Relaxed structures from a DFT study of a regular O atom near the interface of amorphous Al2O3 on amorphous In3GaZn2O8

They can include metastable forms and reference structures, such as a clean host or a free molecule. Learned potentials proposed many of the starting structures, and made any amorphous part.

A reaction's end (Al52Ga10HIn30O158Zn20, charge +1), relaxed in r2SCAN:
271
Lattice="11 0 0 0 11 0 0 0 26.1985" pbc="T T T"
O 0.359 10.119 0.193
In 8.285 3.504 0.315
O 7.525 9.45 0.253
In 2.526 3.755 0.593
O 5.56 7.115 0.598
Zn 6.888 0.201 0.827
Zn 3.561 0.363 0.761
Ga 5.727 5.229 1.038
O 9.238 5.186 0.984
In 3.485 7.45 1.086
In 9.389 9.142 1.107
O 5.958 3.178 1.15
O 1.339 7.765 1.17
O 3.846 5.208 1.402
In 0.092 6.069 1.412
Zn 0.026 2.486 1.573
O 9.163 2.258 1.704
O 3.275 9.694 1.72
O 3.289 2.061 1.9
Zn 1.336 9.738 1.942
O 1.026 4.016 2.261
O 9.417 7.507 2.432
O 5.832 0.105 2.462
O 0.839 0.832 2.525
O 8.834 10.55 2.581
Zn 8.441 5.73 2.672
In 5.317 2.126 2.798
O 6.509 5.618 2.761
O 3.951 7.278 3.152
Ga 2.316 1.556 3.431
Zn 4.116 5.2 3.387
Ga 10.325 0.144 3.477
Zn 8.851 2.761 3.515
In 4.298 9.482 3.54
O 0.566 6.554 3.625
O 0.228 9.479 3.618
O 7.151 1.98 3.942
O 9.42 4.536 4.008
Ga 10.177 7.761 4.131
O 4.685 3.536 4.222
O 6.146 8.93 4.234
In 7.263 10.704 4.159
O 3.519 0.39 4.257
In 0.624 4.475 4.296
Zn 2.324 7.151 4.274
O 10.034 1.531 4.607
In 6.403 6.892 4.569
O 1.744 2.591 4.847
O 2.651 5.315 4.807
O 8.525 7.155 5.048
O 2.98 8.734 5.219
Zn 1.202 9.504 5.33
In 6.33 2.884 5.633
O 8.817 10.181 5.602
O 6.837 5 5.683
O 10.849 8.141 5.906
Zn 4.279 0.492 6.023
O 6.311 0.498 5.978
In 3.167 3.827 6.053
In 8.951 5.041 6.053
O 0.096 4.858 6.303
O 5.18 6.954 6.317
In 9.153 1.074 6.466
Zn 1.145 1.592 6.464
O 4.525 2.363 6.606
O 8.151 2.981 6.758
O 1.287 10.669 6.815
In 8.861 8.436 6.865
Zn 0.398 6.596 7.043
In 3.904 8.298 7.135
Zn 5.881 5.487 7.326
O 10.649 1.844 7.599
O 2.112 2.868 7.654
O 9.386 6.473 7.659
O 4.279 10.357 7.65
O 1.81 7.791 7.871
In 6.41 10.794 7.988
O 7.191 8.793 8.088
O 4.219 4.672 8.152
Ga 0.971 9.51 8.174
O 8.317 0.591 8.358
In 3.951 2.572 8.65
O 10.221 9.22 8.8
In 7.786 2.804 8.866
O 6.878 4.86 8.918
O 5.908 1.815 8.964
In 0.431 3.051 9.068
Zn 8.69 5.629 9.252
O 4.372 8.082 9.284
O 9.501 3.869 9.66
Zn 2.358 7.482 9.79
O 1.832 9.777 9.799
In 3.936 10.157 9.893
In 4.92 5.256 10.03
In 6.625 8.262 10.043
In 9.375 0.071 10.057
O 3.363 1.237 10.146
O 6.043 10.324 10.191
O 2.003 3.687 10.338
Ga 10.233 8.069 10.339
O 10.875 1.425 10.423
O 8.574 7.226 10.42
O 0.615 6.919 10.592
Zn 1.482 0.46 10.707
O 8.029 1.62 10.828
Zn 6.079 1.356 10.9
O 4.9 3.409 11.12
O 3.272 6.278 11.057
O 6.077 6.521 11.181
O 9.919 9.542 11.498
Ga 3.041 2.644 11.599
In 9.322 2.896 11.792
In 1.515 5.271 11.815
H 5.233 3.655 12.013
O 3.703 9.539 12.006
Zn 7.959 6.33 12.115
In 4.512 7.491 12.297
O 2.093 1.214 12.377
O 10.921 3.982 12.352
O 7.977 4.46 12.492
O 6.266 8.647 12.595
O 5.288 1.229 12.667
O 2.892 3.982 12.867
Zn 5.425 10.351 12.866
O 9.999 1.405 13.313
Ga 9.918 8.971 13.272
O 8.691 7.568 13.454
Ga 0.812 1.405 13.642
In 2.423 9.461 13.645
O 0.61 8.355 13.702
O 5.663 3.881 14.01
O 0.949 5.641 13.98
O 3.409 7.533 13.986
Al 10.978 4.207 14.087
Ga 5.881 2.035 14.193
Al 7.545 4.192 14.189
Zn 3.823 4.446 14.39
O 7.671 2.41 14.492
In 7.134 8.513 14.543
O 1.258 10.91 14.607
O 0.912 2.869 14.741
O 6.308 10.444 14.672
O 9.381 9.906 14.799
O 9.429 4.516 14.872
Al 0.738 7.062 14.914
In 9.116 1.066 15.219
O 7.25 5.667 15.276
O 3.05 9.376 15.707
O 10.186 7.222 15.811
Al 3.63 7.627 15.836
O 5.212 1.572 15.905
O 4.041 5.752 15.875
Al 8.956 5.924 15.87
O 5.615 7.674 15.905
O 1.907 6.874 16.194
Al 6.109 0.058 16.291
O 2.987 3.518 16.274
Al 9.752 8.927 16.282
Al 1.8 10.498 16.29
Al 5.766 5.846 16.352
Al 1.194 2.63 16.504
O 8.062 8.458 16.595
O 10.359 2.053 16.695
Al 2.346 5.185 16.683
O 7.793 0.385 16.788
O 2.027 1.129 16.883
O 0.256 9.689 16.945
Al 4.51 2.856 16.956
O 0.619 4.302 17.051
O 5.729 4.159 17.162
Al 9.752 3.548 17.443
O 8.856 5.114 17.44
O 5.469 9.835 17.383
Al 6.523 8.269 17.465
O 3.839 7.739 17.842
O 8.014 2.855 17.858
O 6.608 6.392 17.93
Al 7.248 4.439 18.083
O 2.562 10.235 18.207
Al 4.067 9.391 18.343
Al 7.887 1.197 18.356
O 4.178 2.015 18.445
O 2.527 5.298 18.435
Al 2.504 1.115 18.716
Al 0.802 9.602 18.684
O 1.396 2.567 18.812
Al 2.695 6.957 18.937
Al 1.092 4.369 19.086
O 6.438 0.579 19.177
O 10.155 3.484 19.227
O 1.304 7.98 19.159
O 6.804 8.541 19.225
O 10.132 9.083 19.303
O 9.302 0.866 19.375
O 0.005 5.733 19.479
O 0.769 0.203 19.564
Al 10.858 1.842 19.552
Al 7.19 6.808 19.665
O 7.477 4.742 19.846
Al 10.642 7.428 19.926
Al 5.036 1.527 19.952
Al 9.403 5.035 20.019
O 8.895 6.806 20.043
O 4.506 9.358 20.134
Al 6.354 9.979 20.295
Al 9.449 10.343 20.284
O 3.329 0.862 20.395
O 3.418 6.783 20.531
O 5.907 6.394 20.844
O 5.876 2.835 20.931
O 1.829 4.308 20.881
O 7.94 10.202 21.088
O 0.407 1.906 21.287
Al 6.089 4.645 21.289
Al 4.802 7.764 21.284
O 5.532 0.356 21.404
Al 0.919 0.192 21.477
Al 3.756 10.46 21.498
Al 2.929 5.496 21.621
O 0.13 7.419 21.638
O 2.037 9.822 21.552
O 9.757 4.663 21.721
O 10.379 10.407 21.759
O 6.148 8.768 21.956
Al 1.369 3.093 22.078
O 4.344 4.567 22.182
Al 6.421 1.693 22.257
Al 1.679 8.154 22.397
Al 0.131 5.762 22.565
O 3.613 8.296 22.571
O 8.11 2.159 22.677
Al 7.543 9.509 22.661
O 7.141 4.789 22.8
O 1.913 6.321 22.792
Al 8.702 3.889 22.908
O 2.762 2.391 22.965
O 0.679 4.067 23.312
O 3.938 10.894 23.32
O 0.98 0.419 23.448
Al 4.117 3.397 23.498
O 8.972 8.862 23.484
Al 10.44 9.983 23.453
O 7.016 10.996 23.626
O 5.556 2.363 23.674
Al 2.617 0.871 23.885
O 0.729 8.796 23.873
O 10.082 5.945 23.973
O 4.999 6.414 24.041
Al 8.352 1.251 24.231
Al 6.538 5.718 24.215
Al 4.112 7.869 24.196
Al 5.363 10.751 24.371
Al 9.274 7.372 24.477
O 9.783 0.288 24.577
O 9.272 3.467 24.552
O 7.559 7.061 24.83
O 5.36 9.047 24.814
Al 10.968 4.059 24.907
O 3.984 3.388 25.277
O 2.796 8.037 25.342
Al 0.472 0.694 25.356
O 2.298 0.742 25.57
Al 5.653 2.579 25.593
O 6.554 4.556 25.554
Al 1.002 8.438 25.64
O 7.418 1.749 25.653
O 5.15 0.74 25.834
O 0.36 2.442 25.81
Al 6.537 8.163 25.812
O 10.233 7.832 25.875
O 1.024 5.029 25.968

A reaction's end (Al52Ga10HIn30O158Zn20, charge +1), relaxed in r2SCAN:
271
Lattice="11 0 0 0 11 0 0 0 26.1985" pbc="T T T"
O 7.531 9.471 0.234
O 0.327 10.066 0.196
In 8.253 3.486 0.403
In 2.558 3.729 0.654
O 5.557 7.145 0.652
Zn 6.919 0.233 0.794
Zn 3.608 0.334 0.777
O 9.219 5.15 1.022
In 9.396 9.116 1.035
Ga 5.73 5.247 1.058
In 3.474 7.438 1.095
O 1.323 7.738 1.147
O 5.979 3.173 1.176
O 3.86 5.191 1.448
In 0.064 6.054 1.359
Zn 0.042 2.404 1.602
O 9.181 2.194 1.73
O 3.282 9.667 1.735
O 3.312 2.018 1.945
Zn 1.35 9.696 1.934
O 1.072 3.901 2.268
O 9.43 7.485 2.347
O 5.846 0.102 2.424
O 0.881 0.766 2.541
O 8.838 10.505 2.551
Zn 8.459 5.701 2.725
In 5.327 2.115 2.824
O 6.518 5.581 2.776
O 3.921 7.253 3.159
Ga 10.336 0.08 3.428
Zn 4.107 5.157 3.446
Ga 2.334 1.515 3.482
O 0.558 6.465 3.543
Zn 8.849 2.672 3.551
O 0.221 9.415 3.595
In 4.25 9.431 3.58
O 7.137 1.937 3.98
O 9.444 4.443 3.989
Ga 10.203 7.701 4.036
In 7.242 10.668 4.091
O 6.12 8.909 4.247
O 3.557 0.361 4.298
O 4.681 3.482 4.305
In 0.645 4.403 4.274
Zn 2.288 7.082 4.252
In 6.392 6.858 4.53
O 10.079 1.433 4.612
O 2.616 5.242 4.812
O 1.749 2.525 4.921
O 8.544 7.027 4.91
O 2.838 8.716 5.182
Zn 1.1 9.501 5.366
O 8.778 10.048 5.543
In 6.316 2.838 5.705
O 6.849 4.963 5.742
O 10.851 8.009 5.831
O 6.339 0.442 5.993
In 8.966 4.923 6.02
O 4.913 6.804 6.027
Zn 4.294 0.465 6.074
In 3.161 3.803 6.146
O 0.117 4.764 6.277
In 9.21 0.871 6.418
Zn 1.021 1.647 6.561
O 8.206 2.852 6.636
In 8.914 8.248 6.724
O 4.535 2.295 6.751
O 0.88 10.689 6.839
Zn 0.405 6.486 7.039
In 3.763 8.136 7.041
Zn 5.752 5.588 7.237
O 4.302 10.144 7.531
O 9.408 6.337 7.633
O 10.43 2.005 7.697
O 7.109 8.379 7.682
O 2.067 2.8 7.754
In 6.502 10.356 7.766
O 1.701 7.763 7.857
O 4.102 4.714 8.049
Ga 0.875 9.482 8.217
O 8.304 0.356 8.345
In 8.398 2.478 8.717
In 3.965 2.648 8.772
O 6.621 5.581 8.944
O 10.144 9.149 8.853
O 6.335 2.812 9.006
H 6.346 3.801 9.024
O 4.332 7.786 9.117
In 0.476 3.054 9.195
Zn 8.621 5.563 9.229
In 6.56 7.787 9.649
O 9.524 3.909 9.749
Zn 2.186 7.583 9.84
O 1.888 9.678 9.764
In 4.069 9.992 9.791
O 3.503 0.999 9.898
O 6.171 9.913 9.861
In 4.579 5.46 10.021
In 9.354 10.965 10.177
O 10.968 1.26 10.331
O 1.921 3.862 10.416
O 8.492 7.13 10.439
Ga 10.1 8.011 10.378
Zn 1.708 0.495 10.609
O 0.482 6.889 10.609
O 8.071 1.624 10.816
O 4.583 3.435 10.761
Zn 6.161 2.233 11.066
O 3.109 6.499 11.159
O 5.934 6.496 11.319
O 9.86 9.467 11.559
Ga 3.024 2.949 11.697
In 9.247 2.927 11.936
In 1.39 5.433 11.922
O 3.751 9.61 11.975
Zn 7.801 6.392 12.195
O 2.17 1.421 12.275
O 10.889 3.985 12.429
In 4.541 7.581 12.391
O 5.441 1.36 12.621
O 7.91 4.481 12.566
O 6.262 8.729 12.74
Zn 5.548 10.48 12.745
O 2.89 4.258 12.939
O 10.053 1.387 13.289
Ga 9.905 8.937 13.336
O 8.664 7.556 13.541
Ga 0.875 1.486 13.568
In 2.471 9.492 13.647
O 0.625 8.421 13.76
O 0.828 5.732 14.027
O 3.384 7.577 14.036
Al 10.957 4.246 14.166
Ga 5.941 2.003 14.268
O 5.694 3.859 14.259
Al 7.521 4.218 14.287
Zn 3.907 4.522 14.442
O 1.369 0.012 14.546
O 7.75 2.418 14.456
In 7.136 8.648 14.614
O 0.946 2.91 14.73
O 6.341 10.631 14.687
O 9.383 9.936 14.83
O 9.418 4.528 14.984
Al 0.734 7.143 14.989
In 9.17 1.088 15.23
O 7.256 5.716 15.344
O 3.068 9.435 15.73
O 4.054 5.826 15.934
Al 8.952 6.002 15.92
O 10.187 7.299 15.886
Al 3.64 7.689 15.882
O 5.622 7.744 15.944
O 5.249 1.629 15.99
O 1.917 6.928 16.239
O 3.01 3.577 16.291
Al 9.752 9.002 16.347
Al 1.83 10.578 16.266
Al 6.148 0.128 16.354
Al 5.775 5.913 16.406
Al 1.229 2.686 16.498
O 8.058 8.54 16.64
O 10.393 2.104 16.684
Al 2.366 5.237 16.709
O 7.847 0.428 16.821
O 2.061 1.192 16.884
O 0.285 9.779 16.927
Al 4.534 2.932 16.989
O 0.638 4.359 17.019
O 5.73 4.239 17.24
Al 9.775 3.619 17.403
O 5.484 9.891 17.413
O 8.88 5.198 17.503
Al 6.524 8.325 17.507
O 8.037 2.925 17.831
O 3.846 7.799 17.875
O 6.622 6.468 17.968
Al 7.266 4.501 18.114
O 2.581 10.31 18.224
Al 7.913 1.277 18.367
Al 4.072 9.453 18.363
O 4.186 2.098 18.48
O 2.534 5.345 18.46
Al 2.531 1.185 18.724
Al 0.826 9.674 18.673
O 1.416 2.624 18.816
Al 2.692 7.009 18.956
Al 1.095 4.419 19.102
O 6.451 0.664 19.169
O 10.189 3.543 19.19
O 1.312 8.053 19.163
O 6.806 8.603 19.263
O 10.132 9.145 19.258
O 9.318 0.938 19.389
O 0.024 5.804 19.45
O 0.774 0.255 19.569
Al 10.875 1.902 19.556
Al 7.198 6.869 19.7
O 7.49 4.802 19.869
Al 10.648 7.491 19.911
Al 5.057 1.612 19.979
Al 9.418 5.091 19.968
O 8.909 6.866 20.047
O 4.51 9.423 20.151
Al 6.359 10.059 20.299
Al 9.462 10.398 20.268
O 3.331 0.942 20.416
O 3.407 6.834 20.554
O 1.817 4.359 20.911
O 5.912 6.453 20.877
O 5.896 2.901 20.969
O 7.953 10.262 21.08
O 0.421 1.944 21.292
Al 6.117 4.699 21.322
Al 4.802 7.826 21.296
O 5.552 0.432 21.396
Al 0.936 0.229 21.477
Al 3.774 10.545 21.489
O 9.82 4.667 21.638
O 0.133 7.47 21.627
O 2.066 9.865 21.555
Al 2.924 5.546 21.65
O 10.397 10.431 21.743
O 6.135 8.846 21.982
Al 1.362 3.133 22.098
O 4.341 4.625 22.217
Al 6.479 1.746 22.3
Al 1.684 8.19 22.39
Al 0.092 5.786 22.529
O 3.602 8.289 22.596
O 8.147 2.308 22.69
Al 7.535 9.605 22.661
O 7.162 4.88 22.834
O 1.863 6.338 22.816
O 2.751 2.445 23.014
Al 8.8 4.109 22.981
O 0.623 4.076 23.342
O 3.964 10.939 23.303
O 1.002 0.451 23.444
Al 10.417 10.002 23.432
Al 4.121 3.443 23.525
O 8.947 8.903 23.476
O 7.018 0.102 23.591
O 5.567 2.429 23.695
O 9.794 5.894 23.774
Al 2.639 0.891 23.895
O 0.724 8.832 23.862
O 4.966 6.425 24.132
Al 8.491 1.476 24.248
Al 4.107 7.899 24.217
Al 6.517 5.75 24.255
Al 9.205 7.379 24.417
Al 5.391 10.793 24.355
O 9.803 0.318 24.567
O 9.314 3.367 24.606
O 5.344 9.091 24.831
O 7.518 7.102 24.863
Al 0.042 3.854 24.964
Al 0.509 0.609 25.346
O 3.98 3.394 25.313
O 2.784 8.038 25.351
O 2.33 0.628 25.572
Al 5.663 2.594 25.599
O 6.557 4.578 25.587
Al 0.997 8.411 25.613
O 7.436 1.778 25.66
O 5.165 0.766 25.829
O 10.244 7.75 25.791
Al 6.505 8.197 25.837
O 0.43 2.33 25.852
O 0.994 4.949 25.978

A reaction's end (Al52Ga10HIn30O158Zn20, charge +1), relaxed in r2SCAN:
271
Lattice="11 0 0 0 11 0 0 0 26.1985" pbc="T T T"
O 7.539 9.475 0.247
O 0.333 10.066 0.208
In 8.259 3.514 0.386
In 2.557 3.751 0.643
O 5.558 7.155 0.641
Zn 6.929 0.233 0.822
Zn 3.594 0.345 0.767
O 9.211 5.185 1.031
Ga 5.735 5.262 1.06
In 3.478 7.454 1.104
In 9.398 9.12 1.071
O 5.971 3.192 1.166
O 1.325 7.731 1.163
O 3.854 5.219 1.429
In 0.077 6.039 1.402
Zn 0.056 2.428 1.619
O 9.188 2.241 1.716
O 3.272 9.681 1.737
O 3.293 2.039 1.922
Zn 1.337 9.712 1.954
O 1.04 3.982 2.276
O 5.849 0.112 2.449
O 9.422 7.506 2.405
O 0.866 0.798 2.567
O 8.842 10.53 2.571
Zn 8.44 5.741 2.726
In 5.324 2.127 2.808
O 6.504 5.624 2.792
O 3.938 7.275 3.178
Zn 4.116 5.191 3.424
Ga 10.32 0.11 3.493
Ga 2.338 1.54 3.477
Zn 8.866 2.736 3.53
O 0.551 6.519 3.613
O 0.231 9.45 3.619
In 4.283 9.47 3.561
O 7.155 1.98 3.951
O 9.425 4.511 4.028
Ga 10.177 7.748 4.102
O 4.698 3.53 4.241
In 7.264 10.708 4.152
O 3.567 0.388 4.283
In 0.635 4.449 4.313
Zn 2.296 7.128 4.269
O 6.133 8.942 4.263
O 10.047 1.512 4.611
In 6.379 6.893 4.588
O 2.641 5.295 4.83
O 1.765 2.579 4.898
O 8.514 7.12 5.006
O 2.897 8.736 5.21
Zn 1.137 9.515 5.374
In 6.334 2.884 5.648
O 8.848 10.17 5.564
O 6.833 5.006 5.757
O 10.809 8.118 5.883
Zn 4.364 0.478 6.037
O 6.396 0.508 6.028
In 3.162 3.846 6.143
In 8.952 5.01 6.063
O 0.103 4.854 6.317
O 5.102 6.931 6.275
In 9.172 1.04 6.472
Zn 1.136 1.63 6.531
O 4.537 2.354 6.624
O 8.148 2.962 6.769
In 8.836 8.413 6.806
O 1.1 10.695 6.859
Zn 0.371 6.594 7.036
In 3.812 8.274 7.091
Zn 5.818 5.511 7.35
O 10.585 2.038 7.555
O 4.323 10.294 7.606
O 9.372 6.462 7.655
O 2.147 2.834 7.765
O 1.678 7.821 7.888
O 7.111 8.698 7.927
O 4.171 4.697 8.031
In 6.451 10.734 8.04
Ga 0.839 9.537 8.225
O 8.391 0.53 8.401
In 4.05 2.465 8.683
O 10.092 9.227 8.839
In 7.927 2.698 8.859
O 7.016 4.831 8.882
O 6.021 1.722 8.96
In 0.444 3.077 9.106
O 4.239 7.975 9.166
Zn 8.926 5.622 9.31
H 6.589 5.051 9.738
O 9.527 3.856 9.763
In 6.407 7.987 9.768
O 3.319 0.99 9.938
Zn 1.954 7.669 9.871
O 1.739 9.691 9.865
In 3.944 10.026 9.862
In 3.974 5.273 10.007
In 9.343 0.113 10.198
O 6.067 10.047 10.232
O 10.93 1.398 10.376
O 1.901 4.011 10.366
O 8.348 7.179 10.409
Ga 9.957 8.117 10.369
O 0.242 6.861 10.582
Zn 1.578 0.521 10.657
O 4.542 3.315 10.666
O 5.683 6.26 10.831
Zn 5.944 1.719 10.922
O 7.998 1.701 10.882
O 2.86 6.603 11.172
Ga 2.976 2.945 11.634
O 9.796 9.548 11.576
In 9.21 2.969 11.946
In 1.235 5.457 11.954
O 3.858 9.458 12.013
Zn 7.823 6.523 12.225
O 2.145 1.458 12.293
In 4.508 7.337 12.303
O 10.876 3.948 12.497
O 5.429 1.131 12.635
O 7.961 4.636 12.604
O 6.377 8.203 12.632
Zn 5.691 10.191 12.613
O 2.951 4.346 12.815
O 10.066 1.367 13.291
Ga 9.99 9.008 13.356
Ga 0.883 1.44 13.603
O 8.825 7.573 13.568
In 2.566 9.414 13.648
O 0.69 8.373 13.742
O 3.471 7.482 14.03
Ga 5.929 2.023 14.132
O 0.825 5.684 14.072
O 5.688 3.867 14.212
Al 10.967 4.19 14.24
O 7.75 2.415 14.348
Al 7.523 4.232 14.272
Zn 3.868 4.5 14.411
O 1.427 10.94 14.514
In 7.165 8.396 14.606
O 6.353 10.323 14.57
O 0.989 2.865 14.754
O 9.476 9.947 14.872
Al 0.752 7.116 15.007
O 9.436 4.453 15.083
In 9.171 1.083 15.205
O 7.294 5.719 15.348
O 3.109 9.362 15.722
O 5.276 1.528 15.845
O 4.074 5.755 15.945
O 10.226 7.257 15.928
Al 3.675 7.616 15.882
Al 8.989 5.966 15.982
O 5.639 7.661 15.961
O 1.954 6.878 16.234
Al 1.864 10.512 16.243
Al 6.149 10.994 16.187
O 3.047 3.516 16.272
Al 5.79 5.841 16.422
Al 9.781 8.969 16.363
Al 1.263 2.631 16.531
O 8.09 8.462 16.639
O 7.808 0.394 16.727
O 10.415 2.051 16.684
Al 2.395 5.18 16.709
O 2.1 1.125 16.853
Al 4.582 2.826 16.912
O 0.334 9.72 16.923
O 0.664 4.323 16.998
O 5.775 4.146 17.194
Al 9.788 3.576 17.376
O 5.515 9.842 17.367
Al 6.546 8.271 17.504
O 8.894 5.156 17.553
O 8.06 2.865 17.807
O 3.88 7.75 17.876
O 6.625 6.397 17.979
Al 7.278 4.429 18.128
O 2.619 10.255 18.212
Al 7.911 1.201 18.306
Al 4.115 9.409 18.347
O 4.241 2.007 18.415
O 2.556 5.299 18.459
Al 2.569 1.126 18.694
O 1.443 2.577 18.75
Al 0.862 9.625 18.664
Al 2.72 6.965 18.953
Al 1.113 4.375 19.097
O 6.484 0.601 19.167
O 10.218 3.495 19.169
O 1.337 8.005 19.16
O 10.155 9.1 19.236
O 9.334 0.868 19.321
O 6.822 8.555 19.253
O 0.043 5.761 19.443
O 0.804 0.215 19.54
Al 10.891 1.845 19.505
Al 7.211 6.82 19.701
O 7.5 4.745 19.877
Al 9.435 5.048 19.949
Al 10.666 7.449 19.9
Al 5.089 1.562 19.952
O 8.924 6.822 20.03
O 4.534 9.386 20.142
Al 9.471 10.35 20.246
Al 6.379 10.014 20.297
O 3.361 0.913 20.386
O 3.428 6.795 20.555
O 1.836 4.313 20.894
O 5.927 6.414 20.878
O 5.9 2.861 20.957
O 7.972 10.223 21.075
O 0.438 1.913 21.247
Al 6.121 4.659 21.325
Al 4.816 7.789 21.305
Al 0.947 0.2 21.448
O 5.567 0.394 21.388
O 2.082 9.845 21.543
Al 3.793 10.518 21.476
O 9.826 4.644 21.631
Al 2.931 5.508 21.644
O 0.142 7.449 21.617
O 10.411 10.402 21.719
O 6.154 8.812 21.978
Al 1.357 3.101 22.085
O 4.349 4.59 22.213
Al 6.484 1.713 22.296
Al 1.691 8.166 22.389
Al 0.093 5.771 22.525
O 3.608 8.272 22.591
O 8.15 2.288 22.689
Al 7.547 9.585 22.664
O 7.167 4.857 22.834
O 1.869 6.309 22.802
O 2.748 2.413 23.001
Al 8.8 4.083 22.97
O 0.626 4.05 23.33
O 3.972 10.921 23.295
O 0.992 0.425 23.425
Al 10.439 10.005 23.422
Al 4.12 3.408 23.518
O 8.966 8.904 23.478
O 7.023 0.088 23.587
O 5.568 2.397 23.691
O 9.809 5.896 23.775
Al 2.63 0.857 23.875
O 0.729 8.811 23.862
O 4.977 6.427 24.106
Al 6.527 5.754 24.244
Al 4.113 7.897 24.219
Al 8.49 1.463 24.255
Al 9.221 7.382 24.425
Al 5.394 10.795 24.358
O 9.811 0.317 24.566
O 9.32 3.364 24.602
O 5.351 9.091 24.829
O 7.526 7.11 24.852
Al 0.049 3.848 24.958
O 3.983 3.388 25.303
Al 0.506 0.607 25.359
O 2.787 8.036 25.355
O 2.326 0.611 25.552
Al 5.664 2.588 25.6
O 6.567 4.594 25.585
Al 0.994 8.405 25.624
O 7.437 1.781 25.665
O 5.167 0.761 25.838
O 10.24 7.76 25.812
Al 6.518 8.204 25.835
O 0.44 2.331 25.861
O 0.99 4.953 25.97
